Relaxed structures: W3Al8

The outermost plane of Al on both faces of a (100) film of W3Al8 was replaced by Ti, Co or Cu. The film has 33 atoms in its cell. They relaxed, at the in-plane lattice that an earlier step gave it.

A (100) film of W3Al8, about 13 Å thick ({320} on the underlying tetragonal axes), relaxed in PBEsol:
33
Lattice="3.6591 0 0 0 10.0169 0 0 0 26.0155" pbc="T T F"
Al 0 8.744 6.543
Al 1.83 6.85 6.911
Al 0 4.783 7.453
Al 0 1.068 7.834
W 1.83 2.921 7.933
W 1.83 9.189 8.512
Al 0 7.304 8.924
W 1.83 5.485 9.361
Al 0 3.436 9.829
Al 1.83 1.547 10.156
Al 0 9.682 10.519
Al 1.83 7.791 10.962
Al 0 5.855 11.351
Al 1.83 3.944 11.858
W 0 1.867 12.16
Al 1.83 0.134 12.639
W 0 8.285 13.008
Al 1.83 6.42 13.377
W 0 4.687 13.856
Al 1.83 2.609 14.157
Al 0 0.699 14.664
Al 1.83 8.779 15.054
Al 0 6.889 15.497
Al 1.83 5.007 15.86
Al 0 3.118 16.187
W 1.83 1.069 16.655
Al 0 9.267 17.092
W 1.83 7.382 17.504
W 1.83 3.633 18.083
Al 0 5.485 18.181
Al 0 1.771 18.563
Al 1.83 9.72 19.104
Al 0 7.827 19.472

A (100) film of W3Al8, about 13 Å thick ({320} on the underlying tetragonal axes), relaxed in r2SCAN:
33
Lattice="3.6591 0 0 0 10.0169 0 0 0 26.0155" pbc="T T F"
Al 0 8.733 6.518
Al 1.83 6.855 6.935
Al 0 4.78 7.471
Al 0 1.047 7.827
W 1.83 2.89 7.893
W 1.83 9.177 8.511
Al 0 7.306 8.928
W 1.83 5.51 9.373
Al 0 3.435 9.803
Al 1.83 1.558 10.148
Al 0 9.685 10.519
Al 1.83 7.793 10.967
Al 0 5.854 11.357
Al 1.83 3.943 11.851
W 0 1.864 12.155
Al 1.83 0.138 12.638
W 0 8.285 13.008
Al 1.83 6.416 13.378
W 0 4.69 13.861
Al 1.83 2.611 14.165
Al 0 0.699 14.658
Al 1.83 8.778 15.049
Al 0 6.886 15.496
Al 1.83 4.996 15.868
Al 0 3.119 16.212
W 1.83 1.044 16.642
Al 0 9.264 17.088
W 1.83 7.393 17.504
W 1.83 3.664 18.122
Al 0 5.507 18.188
Al 0 1.774 18.545
Al 1.83 9.716 19.081
Al 0 7.838 19.497

A (100) film of W3Al8, about 13 Å thick ({320} on the underlying tetragonal axes), with Ti for the outermost Al, relaxed in PBEsol:
33
Lattice="3.6591 0 0 0 10.0169 0 0 0 25.9596" pbc="T T F"
Ti 0 8.835 6.518
Al 1.83 6.851 6.785
Al 0 4.836 7.412
W 1.83 2.973 7.891
Al 0 1.132 7.952
W 1.83 9.204 8.43
Al 0 7.265 8.762
W 1.83 5.448 9.355
Al 0 3.451 9.807
Al 1.83 1.564 10.138
Al 0 9.662 10.502
Al 1.83 7.775 10.904
Al 0 5.863 11.323
Al 1.83 3.955 11.836
W 0 1.869 12.126
Al 1.83 0.129 12.609
W 0 8.285 12.98
Al 1.83 6.425 13.35
W 0 4.684 13.834
Al 1.83 2.599 14.124
Al 0 0.691 14.637
Al 1.83 8.795 15.056
Al 0 6.909 15.458
Al 1.83 4.99 15.822
Al 0 3.103 16.153
W 1.83 1.106 16.605
Al 0 9.305 17.197
W 1.83 7.366 17.529
Al 0 5.421 18.008
W 1.83 3.581 18.069
Al 0 1.717 18.548
Al 1.83 9.72 19.174
Ti 0 7.736 19.442

A (100) film of W3Al8, about 13 Å thick ({320} on the underlying tetragonal axes), with Ti for the outermost Al, relaxed in r2SCAN:
33
Lattice="3.6591 0 0 0 10.0169 0 0 0 25.9596" pbc="T T F"
Ti 0 8.818 6.483
Al 1.83 6.835 6.793
Al 0 4.822 7.432
W 1.83 2.937 7.861
Al 0 1.115 7.982
W 1.83 9.199 8.432
Al 0 7.264 8.76
W 1.83 5.467 9.361
Al 0 3.452 9.788
Al 1.83 1.573 10.14
Al 0 9.664 10.506
Al 1.83 7.776 10.906
Al 0 5.863 11.324
Al 1.83 3.953 11.829
W 0 1.865 12.124
Al 1.83 0.132 12.615
W 0 8.285 12.98
Al 1.83 6.421 13.344
W 0 4.688 13.835
Al 1.83 2.601 14.13
Al 0 0.691 14.636
Al 1.83 8.794 15.053
Al 0 6.907 15.454
Al 1.83 4.981 15.82
Al 0 3.102 16.172
W 1.83 1.087 16.599
Al 0 9.306 17.199
W 1.83 7.372 17.528
Al 0 5.439 17.977
W 1.83 3.617 18.098
Al 0 1.732 18.528
Al 1.83 9.736 19.166
Ti 0 7.753 19.477

A (100) film of W3Al8, about 13 Å thick ({320} on the underlying tetragonal axes), with Co for the outermost Al, spin-polarized, relaxed in PBEsol:
33
Lattice="3.6591 0 0 0 10.0169 0 0 0 25.9596" pbc="T T F"
Al 1.83 7.033 6.801
Co 0 8.682 6.931
Al 0 4.876 7.366
Al 0 1.052 7.724
W 1.83 2.998 7.898
W 1.83 9.211 8.497
Al 0 7.274 8.841
W 1.83 5.435 9.323
Al 0 3.436 9.805
Al 1.83 1.532 10.098
Al 0 9.688 10.497
Al 1.83 7.804 10.905
Al 0 5.869 11.32
Al 1.83 3.953 11.833
W 0 1.89 12.139
Al 1.83 0.135 12.598
W 0 8.285 12.98
Al 1.83 6.419 13.361
W 0 4.663 13.821
Al 1.83 2.601 14.127
Al 0 0.684 14.639
Al 1.83 8.767 15.054
Al 0 6.883 15.463
Al 1.83 5.022 15.861
Al 0 3.118 16.155
W 1.83 1.119 16.636
Al 0 9.296 17.118
W 1.83 7.36 17.463
W 1.83 3.556 18.061
Al 0 5.502 18.235
Al 0 1.678 18.593
Co 0 7.888 19.029
Al 1.83 9.537 19.159

A (100) film of W3Al8, about 13 Å thick ({320} on the underlying tetragonal axes), with Cu for the outermost Al, relaxed in PBEsol:
33
Lattice="3.6591 0 0 0 10.0169 0 0 0 25.9596" pbc="T T F"
Cu 0 8.612 6.739
Al 1.83 6.954 6.829
Al 0 4.846 7.378
Al 0 0.997 7.785
W 1.83 2.935 7.891
W 1.83 9.182 8.549
Al 0 7.285 8.865
W 1.83 5.469 9.315
Al 0 3.43 9.788
Al 1.83 1.521 10.115
Al 0 9.682 10.492
Al 1.83 7.805 10.926
Al 0 5.861 11.319
Al 1.83 3.947 11.831
W 0 1.878 12.138
Al 1.83 0.135 12.606
W 0 8.285 12.98
Al 1.83 6.418 13.354
W 0 4.676 13.822
Al 1.83 2.607 14.129
Al 0 0.693 14.64
Al 1.83 8.766 15.034
Al 0 6.889 15.467
Al 1.83 5.033 15.844
Al 0 3.124 16.171
W 1.83 1.085 16.645
Al 0 9.286 17.094
W 1.83 7.389 17.411
W 1.83 3.619 18.069
Al 0 5.557 18.174
Al 0 1.708 18.582
Al 1.83 9.617 19.13
Cu 0 7.959 19.221

A (100) film of W3Al8, about 13 Å thick ({320} on the underlying tetragonal axes), with Cu for the outermost Al, relaxed in r2SCAN:
33
Lattice="3.6591 0 0 0 10.0169 0 0 0 25.9596" pbc="T T F"
Cu 0 8.591 6.717
Al 1.83 6.942 6.831
Al 0 4.846 7.392
Al 0 0.983 7.805
W 1.83 2.908 7.861
W 1.83 9.177 8.545
Al 0 7.288 8.863
W 1.83 5.484 9.324
Al 0 3.435 9.773
Al 1.83 1.529 10.114
Al 0 9.682 10.491
Al 1.83 7.806 10.928
Al 0 5.863 11.323
Al 1.83 3.946 11.826
W 0 1.876 12.132
Al 1.83 0.138 12.603
W 0 8.285 12.98
Al 1.83 6.416 13.356
W 0 4.678 13.827
Al 1.83 2.608 14.134
Al 0 0.691 14.637
Al 1.83 8.765 15.032
Al 0 6.888 15.469
Al 1.83 5.025 15.845
Al 0 3.119 16.186
W 1.83 1.07 16.636
Al 0 9.283 17.096
W 1.83 7.393 17.414
W 1.83 3.646 18.098
Al 0 5.571 18.155
Al 0 1.708 18.568
Al 1.83 9.629 19.129
Cu 0 7.98 19.243
